Relaxed structures: KNaGeF6

Films of KNaGeF6 with (110) faces were cut to different thicknesses. Each has the bulk's composition, and bare surfaces. Indices refer to the conventional cell of the ordered crystal (F-43m). The in-plane lattice was held at the bulk's, and all atoms relaxed.

The (110) surface of KNaGeF6 (F-43m), 5.9 Å film, relaxed in PBE (GPAW):
18
Lattice="8.2916 0 0 0 5.863 0 0 0 18.5275" pbc="T T F"
F 2.056 1.332 6.621
F 2.056 4.531 6.621
F 0.175 0 7.781
Ge 2.075 0 7.821
K 0.272 2.932 7.772
Na 6.169 0 7.925
F 3.913 0 7.954
F 2.006 1.255 9.195
F 2.006 4.608 9.195
F 6.152 1.677 9.332
F 6.152 4.186 9.332
Na 2.023 2.932 10.602
F 8.059 2.932 10.574
F 4.321 2.932 10.746
Ge 6.22 2.932 10.706
K 4.418 0 10.755
F 6.202 1.6 11.907
F 6.202 4.263 11.907

The (110) surface of KNaGeF6 (F-43m), 8.8 Å film, relaxed in PBE (GPAW):
27
Lattice="8.2916 0 0 0 5.863 0 0 0 21.459" pbc="T T F"
F 2.064 1.32 6.523
F 2.064 4.543 6.523
F 0.171 0 7.711
Ge 2.074 0 7.739
K 0.347 2.932 7.717
F 3.918 0 7.896
Na 6.168 0 7.972
F 2.005 1.275 9.097
F 2.005 4.588 9.097
F 6.22 1.646 9.421
F 6.22 4.217 9.421
K 3.963 0 10.729
Na 2.06 2.932 10.729
F 4.392 2.932 10.729
Ge 6.229 2.932 10.729
F 8.052 2.932 10.729
F 6.22 1.646 12.038
F 6.22 4.217 12.038
F 2.005 1.275 12.362
F 2.005 4.588 12.362
Na 6.168 0 13.487
F 3.918 0 13.563
F 0.171 0 13.748
Ge 2.074 0 13.72
K 0.347 2.932 13.742
F 2.064 1.32 14.936
F 2.064 4.543 14.936

The (110) surface of KNaGeF6 (F-43m), 11.7 Å film, relaxed in PBE (GPAW):
36
Lattice="8.2916 0 0 0 5.863 0 0 0 24.3904" pbc="T T F"
F 2.09 1.322 6.558
F 2.09 4.541 6.558
F 0.18 0 7.708
K 0.351 2.932 7.731
Ge 2.08 0 7.772
F 3.922 0 7.948
Na 6.172 0 7.931
F 1.994 1.271 9.131
F 1.994 4.592 9.131
F 6.246 1.656 9.362
F 6.246 4.207 9.362
F 4.38 2.932 10.648
K 4.047 0 10.742
Na 2.056 2.932 10.745
Ge 6.216 2.932 10.681
F 8.045 2.932 10.735
F 6.184 1.623 11.967
F 6.184 4.24 11.967
F 2.038 1.308 12.423
F 2.038 4.555 12.423
Na 6.202 0 13.645
K 8.193 2.932 13.649
F 0.235 0 13.742
Ge 2.071 0 13.71
F 3.9 0 13.655
F 2.1 1.276 15.029
F 2.1 4.587 15.029
F 6.14 1.66 15.26
F 6.14 4.203 15.26
F 8.068 2.932 16.443
Na 2.026 2.932 16.459
Ge 6.226 2.932 16.619
K 4.497 0 16.66
F 4.326 2.932 16.683
F 6.236 1.61 17.833
F 6.236 4.253 17.833
